Relaxed point defects in Ba4Li3CuAs4 (P63/mmc)

Each is one defect in a periodic cell, named by the atoms that it adds and removes. Nearby atoms may have rearranged, and its site needn't be the most stable one. Unless it was free, the lattice is the bulk crystal's, which may come from another functional.

Ba in place of one As atom (As23Ba25Cu6Li18, charge +5), loosely relaxed in r2SCAN:
72
Lattice="9.0874 0 -8.9637 -4.5437 7.87 -8.9637 4.5437 7.87 8.9637" pbc="T T T"
Ba 4.526 7.845 -13.474
As 2.264 6.545 -11.328
As 4.581 10.439 -11.283
Li 4.526 5.237 -11.217
Li 2.291 9.22 -11.18
Li 6.813 9.197 -11.164
As 6.764 6.552 -11.103
Ba -0.032 7.702 -9.436
Ba 2.315 4.031 -8.961
Ba 9.061 7.949 -8.98
Ba 6.833 11.859 -9.004
Ba 6.688 3.921 -8.869
Ba 4.529 7.847 -8.941
Ba 0.016 11.15 -7.219
As -2.234 9.131 -6.752
As 6.847 9.251 -6.775
Li 4.495 10.52 -6.753
Cu 9.032 10.55 -6.813
As 9.044 13.09 -6.809
As 6.775 1.373 -6.703
Li 9.127 2.648 -6.694
Cu 4.538 2.676 -6.658
As 4.565 5.22 -6.659
As 9.189 5.251 -6.694
As -0.002 5.46 -6.673
Li -2.278 6.585 -6.697
Li 2.261 6.581 -6.703
Li 6.887 6.582 -6.736
Cu -0.03 7.966 -6.677
As 2.21 9.112 -6.707
As 4.43 13.115 -6.72
Li 6.723 14.445 -6.727
Ba 11.212 11.837 -4.58
Ba 4.599 0.108 -4.472
Ba 6.821 3.988 -4.471
Ba 4.599 7.876 -4.478
Ba 9.083 8.032 -4.525
Ba 6.849 11.829 -4.54
Ba 2.309 4.078 -4.433
Ba 11.155 3.944 -4.264
Ba 2.482 11.76 -4.3
Ba 0.093 7.741 -3.926
As 2.268 14.44 -2.465
As -0.083 2.661 -2.382
Cu 4.668 13.102 -2.358
Li 2.283 1.403 -2.252
Cu -0.553 4.996 -2.266
Cu 9.154 5.714 -2.321
As 6.902 6.647 -2.264
As 11.368 6.618 -2.307
Li 6.894 9.295 -2.288
Li 11.288 9.267 -2.262
As 0.01 10.579 -2.316
Li 0.007 13.154 -2.33
As 4.606 10.621 -2.207
As 9.085 10.562 -2.245
Li 4.623 5.328 -2.086
As 2.462 6.685 -2.051
Li 2.333 9.294 -2.117
As 4.559 2.768 -1.898
Ba 1.822 4.092 -0.328
Ba 7.266 4.079 -0.346
Ba 4.646 8.154 -0.069
Ba 13.592 7.872 -0.008
Ba 9.121 8.029 -0.009
Ba 2.263 11.93 -0.025
Li 1.993 6.826 2.156
As 2.272 9.317 2.162
Li 7.136 6.853 2.332
As 6.84 9.344 2.299
Li 4.549 10.713 2.283
Ba 4.521 8.081 4.518

Ba in place of one As atom (As23Ba25Cu6Li18, charge -1, atomic moments summing to 0.7 μB), relaxed in r2SCAN:
72
Lattice="9.0874 0 -8.9637 -4.5437 7.87 -8.9637 4.5437 7.87 8.9637" pbc="T T T"
Ba 4.529 7.882 -13.465
Ba 6.747 11.787 -13.363
As 2.256 6.538 -11.254
Li 4.543 5.222 -11.224
As 6.83 6.534 -11.18
Li 2.272 9.208 -11.248
Li 6.827 9.209 -11.174
As 4.551 10.552 -11.232
Ba 0.015 7.802 -9.144
Ba 6.826 3.945 -8.959
Ba 2.278 3.96 -8.967
Ba 4.557 7.879 -8.969
Ba 9.082 7.878 -8.967
Ba 6.82 11.839 -8.987
As 4.54 5.243 -6.757
Li -2.22 6.589 -6.754
As 2.305 9.2 -6.752
Li 6.784 14.446 -6.75
As 6.774 1.362 -6.741
Cu 4.56 2.662 -6.737
Li 9.088 2.683 -6.743
As -0.003 5.288 -6.733
As 9.068 5.26 -6.732
Li 2.219 6.581 -6.717
Li 6.831 6.578 -6.705
As -2.304 9.213 -6.744
As 6.85 9.229 -6.735
Cu -0.002 9.571 -6.695
Cu 9.052 10.539 -6.734
Li 4.533 10.553 -6.74
As 4.56 13.126 -6.727
As 9.077 13.107 -6.708
Ba 4.551 0.019 -4.494
Ba -2.279 3.956 -4.5
Ba 2.308 3.967 -4.481
Ba 6.807 3.961 -4.494
Ba 9.102 7.902 -4.477
Ba 6.796 11.813 -4.507
Ba 4.549 7.853 -4.447
Ba 2.34 11.769 -4.391
Ba -0.017 7.783 -4.308
Li -0.006 13.106 -2.494
Li 2.289 1.337 -2.278
As 4.553 2.618 -2.313
As -0.016 2.691 -2.27
Cu 9.099 5.301 -2.267
As 2.228 6.547 -2.273
As 6.876 6.568 -2.325
Li 6.846 9.224 -2.271
As 9.087 10.517 -2.251
Cu 4.561 13.116 -2.271
Cu -0.008 5.238 -2.229
As 11.301 6.566 -2.197
Li 2.256 9.203 -2.197
Li 11.329 9.227 -2.233
As -0.003 10.482 -2.186
As 4.552 10.559 -2.229
As 2.319 14.419 -2.235
Li 4.559 5.231 -2.023
Ba 2.193 3.907 -0.128
Ba 6.912 3.922 -0.136
Ba 4.56 7.932 0.004
Ba 9.072 7.897 -0.037
Ba 2.232 11.842 -0.019
Ba 4.56 4.447 2.204
Li 2.037 6.722 2.217
Li 7.056 6.731 2.236
As 2.194 9.292 2.226
As 6.893 9.29 2.232
Li 4.535 10.584 2.222
Ba 4.539 7.946 4.466
Ba 4.525 7.849 8.909

Ba in place of one As atom (As23Ba25Cu6Li18, charge -3), loosely relaxed in r2SCAN:
72
Lattice="9.0874 0 -8.9637 -4.5437 7.87 -8.9637 4.5437 7.87 8.9637" pbc="T T T"
Ba 4.518 7.856 -13.472
Ba -0.021 7.855 -13.325
As 4.538 10.509 -11.27
Li 4.532 5.215 -11.21
As 2.213 6.509 -11.189
As 6.836 6.517 -11.212
Li 2.25 9.18 -11.214
Li 6.814 9.175 -11.226
Ba 2.343 11.764 -9.059
Ba 6.805 3.917 -8.976
Ba 4.53 7.87 -8.952
Ba 6.813 11.789 -9.009
Ba 9.056 15.701 -8.985
Ba -0.013 7.926 -8.919
As 4.526 5.153 -6.77
Li -2.309 6.506 -6.763
Li 6.743 14.421 -6.76
As 6.699 1.303 -6.737
Cu 4.529 2.592 -6.742
Li 9.019 2.599 -6.743
As -0.023 5.238 -6.726
As 9 5.221 -6.744
Li 2.249 6.49 -6.706
Li 6.802 6.534 -6.708
As -2.364 9.082 -6.735
As 2.321 9.096 -6.739
As 6.85 9.2 -6.741
Cu 0.04 10.399 -6.737
Li 4.527 10.478 -6.725
Cu 9.029 10.523 -6.727
As 4.545 13.052 -6.731
As 9.031 13.074 -6.705
Ba 2.267 3.919 -4.456
Ba 6.778 3.913 -4.495
Ba 4.515 7.838 -4.496
Ba 9.119 7.845 -4.509
Ba -0.031 7.925 -4.519
Ba 6.786 11.794 -4.497
Ba 2.337 11.754 -4.413
As 6.857 6.516 -2.384
Li -0.014 13.071 -2.44
As 4.528 2.595 -2.291
Cu -0.001 5.247 -2.265
Cu 9.102 5.22 -2.299
As 2.198 6.526 -2.342
Li 2.244 9.176 -2.253
Li 6.806 9.179 -2.311
Li 11.344 9.187 -2.262
As 4.53 10.531 -2.251
As 9.064 10.486 -2.272
Li 2.256 1.328 -2.189
As -0.02 2.679 -2.206
As 11.292 6.514 -2.199
As -0.016 10.455 -2.194
Cu 4.526 13.118 -2.197
Li 4.526 5.218 -2.064
As 2.307 14.387 -2.124
Ba 4.572 7.939 -0.072
Ba 9.056 7.865 -0.142
Ba 0.019 7.833 -0.032
Ba 2.228 11.784 -0.002
Ba 6.784 11.786 -0.009
Ba 2.278 3.908 0.073
Ba 5.26 5.636 2.218
Li 2.034 6.732 2.224
Li 7.492 6.961 2.231
As 2.157 9.278 2.236
As 6.811 9.263 2.234
Li 4.496 10.512 2.231
Ba 2.28 3.895 4.382
Ba 4.577 7.928 4.534
Ba 2.27 11.795 4.462

Ba in place of one As atom (As23Ba25Cu6Li18, charge +4, atomic moments summing to 0.2 μB), relaxed in r2SCAN:
72
Lattice="9.0874 0 -8.9637 -4.5437 7.87 -8.9637 4.5437 7.87 8.9637" pbc="T T T"
Ba 4.537 7.869 -13.466
As 2.268 6.557 -11.343
As 4.579 10.539 -11.289
Li 4.528 5.245 -11.215
Li 2.287 9.255 -11.209
As 6.772 6.571 -11.091
Li 6.801 9.244 -11.12
Ba -0.02 7.718 -9.449
Ba 2.305 4.011 -8.969
Ba 6.844 11.876 -8.97
Ba 6.715 3.934 -8.9
Ba 4.524 7.863 -8.94
Ba 9.075 7.954 -8.933
Ba 0.003 11.119 -7.253
As 6.841 9.252 -6.773
Cu 9.06 10.555 -6.789
As 9.06 13.108 -6.782
As 6.778 1.382 -6.707
Cu 4.536 2.682 -6.687
Li 9.127 2.659 -6.682
As 4.562 5.224 -6.688
As 9.176 5.262 -6.689
As 0.004 5.438 -6.687
Li -2.273 6.576 -6.706
Li 2.267 6.572 -6.696
Li 6.883 6.585 -6.744
Cu -0.009 7.925 -6.692
As -2.231 9.119 -6.732
As 2.222 9.107 -6.695
Li 4.501 10.533 -6.737
As 4.453 13.142 -6.713
Li 6.751 14.451 -6.713
Ba 4.567 0.085 -4.523
Ba 6.808 3.998 -4.493
Ba 2.303 4.06 -4.452
Ba 4.594 7.884 -4.478
Ba 9.087 8.001 -4.515
Ba 6.853 11.821 -4.54
Ba 11.246 11.854 -4.543
Ba 11.214 3.976 -4.303
Ba 2.452 11.8 -4.318
Ba 0.036 7.821 -3.948
As -0.074 2.69 -2.367
Cu 4.664 13.092 -2.357
As 2.269 14.451 -2.429
Li 2.277 1.41 -2.259
Cu -0.409 5.106 -2.257
Cu 9.154 5.544 -2.327
As 6.9 6.637 -2.269
As 11.345 6.617 -2.282
Li 6.884 9.282 -2.274
Li 11.296 9.264 -2.261
As 0.01 10.596 -2.278
Li 0.002 13.171 -2.311
As 4.589 10.608 -2.223
As 9.085 10.559 -2.243
Li 4.598 5.33 -2.104
As 2.38 6.657 -2.106
Li 2.317 9.291 -2.142
As 4.554 2.773 -1.921
Ba 1.833 4.085 -0.305
Ba 7.237 4.098 -0.313
Ba 13.602 7.886 -0.008
Ba 9.112 7.997 -0.006
Ba 4.61 8.107 -0.04
Ba 2.265 11.919 -0.019
Li 2.141 6.742 2.197
As 2.257 9.319 2.185
Li 6.958 6.744 2.295
As 6.845 9.328 2.276
Li 4.543 10.689 2.279
Ba 4.519 8.044 4.493

Ba in place of one As atom (As23Ba25Cu6Li18, charge -2, atomic moments summing to 0.4 μB), relaxed in r2SCAN:
72
Lattice="9.0874 0 -8.9637 -4.5437 7.87 -8.9637 4.5437 7.87 8.9637" pbc="T T T"
Ba 4.529 7.89 -13.46
As 2.253 6.538 -11.254
Li 2.266 9.211 -11.253
Li 4.541 5.226 -11.222
As 6.824 6.539 -11.174
Li 6.826 9.213 -11.174
As 4.549 10.548 -11.234
Ba 0.012 7.803 -9.135
Ba 2.276 3.949 -8.969
Ba 6.823 3.943 -8.96
Ba 4.552 7.882 -8.977
Ba 6.826 11.834 -8.987
As 4.521 5.246 -6.764
Li -2.229 6.59 -6.759
Li 6.789 14.451 -6.752
As 6.771 1.358 -6.736
Cu 4.554 2.661 -6.74
Li 9.079 2.68 -6.739
As -0.008 5.286 -6.732
As 9.015 5.252 -6.736
Li 2.223 6.572 -6.706
Li 6.806 6.582 -6.72
As -2.297 9.218 -6.744
As 2.306 9.192 -6.743
As 6.854 9.23 -6.738
Cu 0.006 9.609 -6.704
Li 4.535 10.547 -6.735
Cu 9.051 10.546 -6.732
As 4.567 13.123 -6.729
As 9.075 13.124 -6.706
Ba -2.281 3.957 -4.5
Ba 2.314 3.958 -4.48
Ba 6.804 3.963 -4.495
Ba 4.553 7.851 -4.452
Ba 9.132 7.873 -4.491
Ba 6.799 11.81 -4.51
Ba 11.298 3.942 -4.412
Ba 2.35 11.769 -4.384
Ba -0.027 7.79 -4.314
Li -0.002 13.103 -2.48
Li 2.272 1.341 -2.265
As 4.548 2.615 -2.312
As -0.019 2.693 -2.266
Cu 9.1 5.293 -2.262
As 2.24 6.549 -2.319
As 6.879 6.562 -2.336
Li 6.844 9.214 -2.273
As 9.085 10.513 -2.257
Cu 4.556 13.118 -2.267
Cu 0.005 5.233 -2.23
As 11.305 6.564 -2.165
Li 2.268 9.206 -2.214
Li 11.334 9.224 -2.245
As 0.001 10.479 -2.184
As 4.553 10.562 -2.231
As 2.317 14.413 -2.216
Li 4.561 5.239 -2.02
Ba 2.215 3.935 -0.094
Ba 6.919 3.921 -0.134
Ba 0.035 7.853 0
Ba 4.566 7.91 0.013
Ba 9.06 7.892 -0.04
Ba 2.23 11.832 -0.017
Ba 4.616 4.518 2.212
Li 2.023 6.705 2.216
Li 7.06 6.723 2.232
As 2.18 9.306 2.232
As 6.888 9.29 2.226
Li 4.523 10.582 2.23
Ba 4.533 7.915 4.448
Ba 9.073 7.883 4.471
Ba 4.525 7.855 8.911

Ba in place of one Li atom (As24Ba25Cu6Li17, charge +1), loosely relaxed in r2SCAN:
72
Lattice="9.0874 0 -8.9637 -4.5437 7.87 -8.9637 4.5437 7.87 8.9637" pbc="T T T"
Ba 4.56 7.474 -13.279
As 4.55 10.543 -11.429
Li 2.256 9.193 -11.323
Li 6.847 9.203 -11.302
As 2.23 6.492 -11.211
As 6.875 6.505 -11.182
Li 4.537 5.121 -11.04
Ba 6.827 3.906 -8.967
Ba 0.062 7.846 -9.009
Ba 4.553 7.89 -8.956
Ba 2.316 11.797 -8.994
Ba 6.797 11.806 -8.98
As 6.527 1.258 -6.809
Cu 4.417 2.626 -6.768
As 4.506 5.209 -6.805
As 9.084 5.464 -6.791
Li -2.205 6.53 -6.764
Li 6.813 6.594 -6.765
As -1.99 9.129 -6.803
Cu 0.126 10.51 -6.775
As 9.083 13.063 -6.768
Li 6.749 14.402 -6.759
As 0.01 5.233 -6.713
Li 2.242 6.537 -6.746
As 2.281 9.213 -6.743
As 6.844 9.233 -6.749
Li 4.556 10.528 -6.703
Cu 9.078 10.5 -6.744
As 4.53 13.097 -6.744
Ba 9.079 2.594 -5.852
Ba 2.225 3.938 -4.469
Ba 0.029 7.854 -4.496
Ba 4.512 7.89 -4.484
Ba 9.087 7.889 -4.506
Ba 2.318 11.82 -4.492
Ba 6.812 11.772 -4.493
Ba 6.457 4.087 -4.384
Ba -1.927 11.966 -4.391
Cu 9.092 5.225 -2.371
As 6.838 6.532 -2.272
Li 6.83 9.191 -2.265
As 4.541 10.538 -2.266
Cu 4.548 13.101 -2.252
Li 2.312 1.326 -2.218
As 4.532 2.628 -2.219
As 0 2.666 -2.232
Cu 0.009 5.244 -2.225
As 2.218 6.538 -2.245
As 11.331 6.534 -2.24
Li 2.251 9.208 -2.246
Li 11.324 9.184 -2.23
As 0.028 10.514 -2.234
As 9.08 10.469 -2.246
As 2.329 14.406 -2.236
Li 4.48 5.25 -2.104
Li 0.076 13.118 -2.127
Ba 9.029 7.826 -0.058
Ba 0.007 0.016 -0.01
Ba 2.257 3.926 0
Ba -0.004 7.93 -0.03
Ba 4.538 7.898 0.002
Ba 2.302 11.807 0.01
Ba 6.767 11.769 0.001
As 4.581 5.209 2.158
Li 6.837 6.542 2.212
Li 2.271 6.599 2.203
As 2.236 9.233 2.238
As 6.806 9.199 2.245
Li 4.529 10.526 2.26
Ba 9.049 7.849 4.462
Ba 4.565 7.9 4.488
Ba 2.275 11.773 4.489

Ba in place of one Cu atom (As24Ba25Cu5Li18, charge +1), loosely relaxed in r2SCAN:
72
Lattice="9.0874 0 -8.9637 -4.5437 7.87 -8.9637 4.5437 7.87 8.9637" pbc="T T T"
Ba 4.548 7.816 -13.43
Li 4.548 5.209 -11.19
As 2.212 6.501 -11.23
As 6.888 6.495 -11.177
Li 2.237 9.112 -11.182
Li 6.866 9.109 -11.159
As 4.556 10.203 -11.147
Ba 0.009 7.833 -8.984
Ba 2.227 11.764 -8.958
Ba 6.874 11.783 -8.954
Ba 6.832 3.946 -8.939
Ba 4.556 7.789 -8.931
Ba 9.094 7.849 -8.94
Ba -4.478 7.922 -8.932
As 6.756 1.322 -6.759
Cu 4.442 2.596 -6.782
As 6.848 9.226 -6.756
Cu 0.062 10.42 -6.781
Li 4.545 10.519 -6.787
Cu 9.105 10.585 -6.779
As 4.541 13.12 -6.821
Li 6.791 14.422 -6.785
As -0.002 5.25 -6.71
As 4.507 5.177 -6.741
Li -2.233 6.542 -6.728
Li 2.235 6.534 -6.724
As -2.197 9.189 -6.739
As 2.233 9.195 -6.729
As 9.095 13.083 -6.73
Li 9.09 2.656 -6.574
Li 6.843 6.543 -6.576
As 9.085 5.247 -6.412
Ba 6.478 3.738 -4.609
Ba 9.081 8.262 -4.595
Ba -1.927 11.61 -4.599
Ba 2.225 3.939 -4.464
Ba -2.247 3.977 -4.467
Ba 0.024 7.828 -4.463
Ba 4.501 7.904 -4.466
Ba 2.321 11.81 -4.504
Ba 6.788 11.848 -4.499
Ba 4.524 15.695 -4.5
Ba 9.076 5.235 -3.045
As 4.523 10.578 -2.264
Cu 4.544 13.12 -2.263
As 2.359 14.407 -2.263
Li 2.315 1.332 -2.226
As 4.528 2.615 -2.202
As 0.024 2.711 -2.215
Cu 0.005 5.243 -2.214
Li 4.469 5.246 -2.197
As 2.189 6.527 -2.218
As 6.572 6.709 -2.179
As 11.613 6.701 -2.192
Li 2.245 9.207 -2.229
Li 6.774 9.26 -2.211
Li 11.398 9.254 -2.199
As 0.024 10.475 -2.2
As 9.093 10.522 -2.201
Li 0.089 13.116 -2.214
Ba 2.255 3.942 0.024
Ba 4.467 7.905 0.034
Ba 9.071 7.932 0.009
Ba 2.3 11.83 -0.016
Ba 6.776 11.819 -0.019
As 4.564 5.199 2.205
Li 6.828 6.544 2.175
As 2.228 9.25 2.227
As 6.838 9.21 2.234
Li 4.536 10.54 2.241
Li 2.241 6.546 2.396
Ba 4.599 7.901 4.501

Cu in place of one As atom (As23Ba24Cu7Li18, charge -2, atomic moments summing to 0.6 μB), relaxed in r2SCAN:
72
Lattice="9.0874 0 -8.9637 -4.5437 7.87 -8.9637 4.5437 7.87 8.9637" pbc="T T T"
Ba 4.545 7.882 -13.447
Li 4.546 5.221 -11.214
As 2.225 6.534 -11.218
As 6.865 6.533 -11.214
Li 2.256 9.209 -11.201
Li 6.836 9.207 -11.228
As 4.546 10.546 -11.215
Ba 6.832 3.935 -8.972
Ba 4.542 7.886 -8.973
Ba 6.811 11.803 -8.985
Ba 0 7.909 -8.938
Ba 2.222 11.798 -8.877
As 6.743 1.337 -6.73
Cu 4.541 2.635 -6.734
Li 9.05 2.622 -6.732
As 4.551 5.187 -6.747
As 9.052 5.24 -6.734
As -0.002 5.25 -6.734
Li -2.288 6.506 -6.734
Li 2.282 6.516 -6.725
Li 6.825 6.549 -6.724
As -2.342 9.09 -6.727
As 2.333 9.103 -6.732
As 6.871 9.202 -6.727
Cu 0.005 10.515 -6.728
Li 4.567 10.49 -6.727
Cu 9.069 10.503 -6.726
As 4.573 13.116 -6.73
As 9.083 13.058 -6.715
Li 6.802 14.423 -6.74
Ba 2.22 11.796 -4.585
Ba -2.26 3.93 -4.484
Ba 2.276 3.934 -4.472
Ba 6.819 3.937 -4.47
Ba -0.003 7.905 -4.523
Ba 4.54 7.864 -4.477
Ba 9.104 7.862 -4.483
Ba 6.798 11.805 -4.495
As 4.546 2.613 -2.272
As 2.223 6.541 -2.281
As 6.871 6.532 -2.28
Li 2.261 9.209 -2.272
Li 6.834 9.193 -2.258
As 4.54 10.552 -2.261
Li -0.003 13.091 -2.343
Cu 4.532 13.124 -2.255
Li 2.288 1.337 -2.233
As 0.006 2.688 -2.233
Li 4.547 5.221 -2.155
Cu 9.094 5.236 -2.241
Cu 0.029 5.252 -2.248
As 11.305 6.533 -2.208
Li 11.351 9.195 -2.236
As 0.001 10.482 -2.229
As 9.091 10.493 -2.247
As 2.321 14.409 -2.215
Ba 0.007 7.868 -0.021
Ba 4.544 7.872 0.023
Ba 9.076 7.865 -0.015
Ba 2.262 11.804 -0.03
Ba 6.802 11.803 -0.013
Ba 2.327 3.917 0.088
Cu 4.543 5.174 2.23
Li 2.196 6.628 2.226
Li 6.893 6.626 2.234
As 2.199 9.247 2.231
As 6.883 9.252 2.233
Li 4.534 10.536 2.232
Ba 2.32 3.921 4.381
Ba 4.549 7.863 4.437
Ba 9.08 7.867 4.485
Ba 4.553 7.863 8.943

Cu in place of one As atom (As23Ba24Cu7Li18, charge +1, atomic moments summing to 0.3 μB), relaxed in r2SCAN:
72
Lattice="9.0874 0 -8.9637 -4.5437 7.87 -8.9637 4.5437 7.87 8.9637" pbc="T T T"
Ba 4.537 7.866 -17.903
Ba 4.539 7.868 -13.456
Ba 6.792 11.763 -13.416
Li 4.547 5.217 -11.204
As 2.232 6.529 -11.22
As 6.862 6.531 -11.192
Li 2.251 9.187 -11.226
Li 6.842 9.189 -11.192
As 4.547 10.551 -11.207
Ba 2.272 3.946 -8.963
Ba 6.824 3.932 -8.952
Ba 0.001 7.829 -8.99
Ba 4.546 7.869 -8.956
Ba 2.298 11.752 -8.995
Ba 6.808 11.807 -8.958
As 6.766 1.34 -6.725
Cu 4.549 2.629 -6.723
Li 9.093 2.651 -6.722
As 4.561 5.187 -6.725
As 9.157 5.243 -6.72
As -0.001 5.252 -6.724
Li -2.247 6.539 -6.721
Li 2.251 6.532 -6.729
Li 6.882 6.548 -6.731
As -2.242 9.181 -6.724
As 2.245 9.169 -6.724
As 6.862 9.209 -6.722
Cu 0.007 10.3 -6.727
Li 4.541 10.516 -6.723
Cu 9.074 10.5 -6.725
As 4.472 13.113 -6.726
As 9.068 13.07 -6.726
Li 6.758 14.414 -6.714
Ba 4.541 0.015 -4.486
Ba -2.275 3.945 -4.486
Ba 2.28 3.947 -4.489
Ba 6.826 3.933 -4.491
Ba 0.006 7.833 -4.463
Ba 4.548 7.868 -4.507
Ba 9.093 7.884 -4.476
Ba 2.291 11.761 -4.463
Ba 6.81 11.806 -4.493
As 11.322 6.534 -2.267
Li 2.233 9.197 -2.252
Li 6.854 9.205 -2.26
As -0.003 10.5 -2.255
As 4.535 10.553 -2.258
Cu 4.548 13.123 -2.262
As 2.304 14.397 -2.284
Li 2.316 1.326 -2.232
As 4.552 2.63 -2.231
As 0.012 2.684 -2.225
Li 4.552 5.225 -2.242
Cu 0.007 5.253 -2.225
Cu 9.092 5.266 -2.241
As 2.245 6.53 -2.202
As 6.856 6.533 -2.214
Li 11.324 9.209 -2.212
As 9.089 10.5 -2.241
Li -0.001 13.094 -2.241
Ba 2.257 3.894 -0.022
Ba 0.007 7.89 -0.002
Ba 9.086 7.881 0
Ba 4.542 7.972 -0.046
Ba 2.265 11.82 0.007
Cu 4.538 4.915 2.24
Li 6.87 6.647 2.244
Li 2.216 6.656 2.241
As 2.235 9.236 2.241
As 6.844 9.227 2.239
Li 4.541 10.549 2.242
Ba 4.536 7.97 4.531

Cu in place of one As atom (As23Ba24Cu7Li18, charge -1, atomic moments summing to 0.3 μB), loosely relaxed in r2SCAN:
72
Lattice="9.0874 0 -8.9637 -4.5437 7.87 -8.9637 4.5437 7.87 8.9637" pbc="T T T"
Ba 4.548 7.877 -13.459
Li 4.546 5.223 -11.21
As 2.224 6.532 -11.228
As 6.865 6.53 -11.206
Li 2.253 9.193 -11.219
Li 6.837 9.191 -11.216
As 4.545 10.542 -11.217
Ba 6.843 3.944 -8.962
Ba 4.543 7.88 -8.962
Ba 6.805 11.808 -8.988
Ba -0.002 7.878 -8.946
Ba 2.223 11.786 -8.927
As 6.75 1.34 -6.734
Cu 4.539 2.625 -6.735
Li 9.079 2.626 -6.733
As -0.001 5.246 -6.729
As 4.565 5.171 -6.746
As 9.148 5.248 -6.728
Li -2.283 6.506 -6.733
Li 2.282 6.512 -6.73
Li 6.869 6.549 -6.721
As -2.311 9.091 -6.724
As 2.311 9.102 -6.731
As 6.866 9.206 -6.723
Cu -0.001 10.451 -6.729
Li 4.548 10.496 -6.721
Cu 9.072 10.495 -6.723
As 4.48 13.124 -6.735
As 9.068 13.054 -6.716
Li 6.772 14.415 -6.744
Ba 2.201 11.799 -4.552
Ba -2.261 3.949 -4.486
Ba 6.823 3.944 -4.475
Ba 2.286 3.956 -4.469
Ba -0.004 7.881 -4.515
Ba 4.541 7.86 -4.488
Ba 9.102 7.865 -4.483
Ba -2.219 11.78 -4.534
Ba 6.788 11.815 -4.5
Li -0.009 13.1 -2.357
As 4.554 2.614 -2.282
As 2.226 6.542 -2.26
As 6.872 6.537 -2.276
Li 2.238 9.21 -2.282
Li 6.844 9.202 -2.283
As 4.529 10.56 -2.274
Cu 4.53 13.133 -2.27
Li 2.311 1.337 -2.219
As 0.017 2.693 -2.227
Cu 9.093 5.243 -2.249
Cu 0.024 5.258 -2.233
As 11.303 6.541 -2.224
Li 11.333 9.205 -2.204
As -0.006 10.484 -2.219
As 9.088 10.502 -2.249
As 2.317 14.414 -2.243
Li 4.555 5.23 -2.142
Ba 0.012 7.871 -0.011
Ba 4.539 7.931 -0.05
Ba 9.066 7.858 -0.012
Ba 2.258 11.829 -0.029
Ba 6.795 11.821 -0.014
Ba 0.012 15.722 -0.003
Ba 2.349 3.919 0.054
Cu 4.54 5.027 2.232
Li 2.286 6.649 2.242
Li 6.8 6.648 2.221
As 2.225 9.24 2.24
As 6.854 9.244 2.236
Li 4.538 10.545 2.231
Ba 4.548 7.923 4.516
Ba 9.07 7.863 4.472

Cu in place of one Ba atom (As24Ba23Cu7Li18, charge -1), relaxed in r2SCAN:
72
Lattice="9.0874 0 -8.9637 -4.5437 7.87 -8.9637 4.5437 7.87 8.9637" pbc="T T T"
Ba 4.519 7.918 -13.564
Li 6.839 9.181 -11.321
Li 4.566 5.232 -11.179
As 2.26 6.543 -11.203
As 6.85 6.55 -11.206
Li 2.242 9.215 -11.231
As 4.532 10.544 -11.224
Ba 2.26 3.946 -8.973
Ba 6.857 3.925 -8.96
Ba -0.037 7.889 -8.988
Ba 4.537 7.872 -8.986
Ba 6.731 11.64 -8.963
Cu 8.247 14.322 -8.956
Ba 2.264 11.813 -8.936
Li -2.428 6.726 -7.022
Li 9.093 2.498 -6.903
As 9.015 13.157 -6.93
As -0.044 5.288 -6.783
Li 2.234 6.555 -6.755
Cu 9.075 10.464 -6.778
Li 6.752 14.492 -6.839
Cu 4.53 2.659 -6.706
As 4.546 5.231 -6.745
As 9.103 5.253 -6.725
Li 6.87 6.565 -6.703
As 2.238 9.215 -6.742
Cu 0.01 10.52 -6.7
Li 4.527 10.521 -6.656
As 4.531 13.117 -6.714
As 6.702 1.395 -6.636
As 6.88 9.196 -6.637
As -2.164 9.287 -6.605
Ba 4.521 0.036 -4.456
Ba 2.297 3.939 -4.466
Ba -2.287 3.989 -4.522
Ba 6.852 3.96 -4.496
Ba -0.005 7.844 -4.529
Ba 4.556 7.866 -4.473
Ba 2.252 11.807 -4.476
Ba 6.824 11.853 -4.501
Ba 9.187 7.892 -4.417
As 0 2.789 -2.38
Cu 0.013 5.284 -2.281
Li 2.259 9.202 -2.253
Li 6.883 9.212 -2.258
As 4.576 10.548 -2.282
Cu 4.572 13.128 -2.284
As 2.371 14.366 -2.332
As 4.519 2.629 -2.198
Li 4.564 5.221 -2.206
Cu 9.098 5.239 -2.162
As 6.908 6.545 -2.225
As 2.252 6.554 -2.224
As 0.002 10.478 -2.244
As 9.141 10.499 -2.234
Li 0.064 13.115 -2.116
Li 2.118 1.245 -2.034
As 11.416 6.53 -2.026
Li 11.566 9.156 -1.97
Ba 2.242 3.905 -0.002
Ba 0 7.867 -0.035
Ba 4.562 7.904 0.006
Ba 9.124 7.901 0.05
Ba 2.273 11.85 -0.046
As 4.541 5.241 2.224
Li 2.253 6.572 2.191
As 2.218 9.241 2.219
As 6.837 9.241 2.23
Li 6.836 6.568 2.277
Li 4.525 10.56 2.269
Ba 2.283 3.98 4.482
Ba 4.572 7.906 4.569
